Relaxed structures: Ge/Si0.46875Ge0.53125 on Si0.3125Ge0.6875(110)

Each layer is strained to the substrate's lattice, and an alloy is one quasirandom cell.

Bulk Ge, strained in its (110) plane (Ge), relaxed in r2SCAN+rVV10:
{"group": "Imma", "cell": {"a": 3.947, "b": 4.018, "c": 5.582}, "sites": [["Ge", "4e", 0, 0.25, 0.8762]]}

Bulk Si0.46875Ge0.53125, strained in its (110) plane (17 Ge and 15 Si atoms), relaxed in r2SCAN+rVV10:
32
Lattice="7.8941 0 0 0 11.164 0 0 0 7.8076" pbc="T T T"
Ge 0.015 0.02 0.94
Ge 1.972 4.212 0.95
Si 3.934 5.61 0.945
Ge 3.934 0.02 1.002
Ge 5.92 4.246 0.976
Si 0.011 5.611 1.001
Ge 1.974 9.717 0.976
Ge 5.921 9.771 0.971
Ge 0.004 1.404 2.944
Si 3.942 1.405 2.945
Si 0.03 6.955 2.943
Ge 3.917 6.955 2.942
Ge 2.003 2.809 2.959
Ge 5.89 2.81 2.959
Si 1.946 8.345 2.957
Ge 5.952 8.348 2.958
Si 1.972 4.211 4.904
Si 5.92 4.242 4.881
Si 0.01 5.558 4.856
Si 3.936 5.558 4.912
Si 1.974 9.717 4.88
Si 5.921 9.765 4.884
Ge 0.012 11.124 4.914
Ge 3.936 11.124 4.853
Si 0.031 1.426 6.813
Ge 3.917 1.427 6.814
Si 1.945 2.811 6.801
Ge 5.952 2.81 6.801
Ge 0.025 6.961 6.818
Si 3.92 6.96 6.817
Si 2.002 8.345 6.803
Ge 5.889 8.347 6.801

A superlattice of the two layers (98 Ge and 30 Si atoms), relaxed in r2SCAN:
128
Lattice="7.8941 0 0 0 11.164 0 0 0 31.6879" pbc="T T T"
Ge 0.011 0.024 0.966
Ge 3.939 0.011 0.997
Ge 1.972 4.158 0.973
Ge 5.919 4.188 0.995
Ge 0.008 5.59 0.992
Ge 3.936 5.601 0.961
Ge 1.975 9.739 0.95
Ge 5.922 9.771 0.987
Ge 0.002 1.384 2.996
Ge 3.944 1.386 3.01
Ge 1.974 2.799 3
Ge 5.919 2.799 3.001
Ge 0.002 6.973 3.001
Ge 3.945 6.971 2.986
Ge 1.973 8.387 2.987
Ge 5.921 8.387 2.997
Ge 3.948 0.008 5.018
Ge 7.893 0.008 5.009
Ge 1.973 4.183 5.007
Ge 5.921 4.18 5.011
Ge 3.948 5.593 5.003
Ge 7.893 5.593 5.012
Ge 1.974 9.763 5.005
Ge 5.92 9.76 5.013
Ge 0 1.391 7.019
Ge 3.946 1.391 7.026
Ge 1.973 2.802 7.019
Ge 5.92 2.801 7.023
Ge 0 6.971 7.027
Ge 3.947 6.971 7.019
Ge 1.973 8.381 7.019
Ge 5.92 8.38 7.023
Ge 0 0.008 9.027
Ge 3.946 0.008 9.034
Ge 1.973 4.181 9.031
Ge 5.92 4.182 9.033
Ge 0 5.592 9.041
Ge 3.946 5.592 9.034
Ge 1.973 9.761 9.032
Ge 5.92 9.763 9.031
Ge 0 1.387 11.038
Ge 3.946 1.387 11.046
Ge 1.973 2.798 11.039
Ge 5.921 2.797 11.041
Ge 3.947 6.974 11.047
Ge 1.974 8.385 11.05
Ge 5.92 8.385 11.043
Ge 0 6.975 11.055
Ge 1.973 4.183 13.046
Ge 5.921 4.179 13.048
Ge 3.948 0.012 13.061
Ge 7.893 0.011 13.051
Ge 3.948 5.591 13.057
Ge 7.893 5.592 13.067
Ge 1.974 9.762 13.066
Ge 5.92 9.76 13.055
Ge 0.002 1.399 15.056
Ge 3.945 1.398 15.07
Ge 1.973 2.817 15.062
Ge 5.921 2.816 15.069
Ge 0 6.955 15.099
Ge 3.947 6.955 15.085
Ge 1.975 8.373 15.077
Ge 5.919 8.373 15.062
Ge 0.005 0.003 17.051
Ge 3.941 0.016 17.082
Ge 1.975 4.235 17.055
Ge 5.921 4.241 17.059
Si 0.004 5.61 17.086
Si 3.944 5.599 17.058
Ge 1.973 9.738 17.102
Ge 5.919 9.761 17.062
Ge 0.002 1.41 19.034
Si 3.944 1.408 19.021
Ge 2.004 2.809 19.046
Ge 5.89 2.81 19.046
Si 0.029 6.951 19.029
Ge 3.918 6.953 19.041
Ge 5.951 8.338 19.047
Si 1.946 8.337 19.055
Si 0.011 5.555 20.938
Ge 3.935 11.122 20.928
Si 1.973 4.208 20.992
Si 5.92 4.243 20.965
Si 3.935 5.554 21.004
Si 1.974 9.713 20.969
Si 5.921 9.765 20.965
Ge 0.013 11.121 21
Si 0.031 1.424 22.898
Ge 3.917 1.425 22.891
Si 1.945 2.808 22.885
Ge 5.953 2.808 22.882
Ge 0.027 6.96 22.895
Si 3.92 6.958 22.902
Si 2.003 8.344 22.887
Ge 5.889 8.346 22.883
Ge 0.015 0.019 24.834
Ge 1.973 4.211 24.839
Si 3.935 5.608 24.832
Ge 3.934 0.019 24.888
Ge 5.92 4.245 24.864
Si 0.012 5.608 24.881
Ge 1.974 9.715 24.866
Ge 5.921 9.768 24.863
Ge 0.005 1.406 26.838
Si 3.942 1.406 26.83
Si 0.032 6.949 26.821
Ge 3.916 6.95 26.827
Si 1.945 8.339 26.84
Ge 5.953 8.341 26.848
Ge 2.005 2.811 26.851
Ge 5.889 2.812 26.851
Si 0.011 5.554 28.73
Ge 3.936 11.119 28.731
Si 1.973 4.21 28.799
Si 5.92 4.244 28.773
Si 3.935 5.556 28.796
Si 1.975 9.716 28.754
Si 5.921 9.766 28.769
Ge 0.014 11.119 28.804
Si 0.029 1.417 30.706
Ge 3.918 1.42 30.693
Si 1.945 2.795 30.687
Ge 5.951 2.794 30.681
Ge 0.027 6.977 30.667
Si 3.92 6.974 30.681
Si 2.002 8.351 30.673
Ge 5.89 8.353 30.688
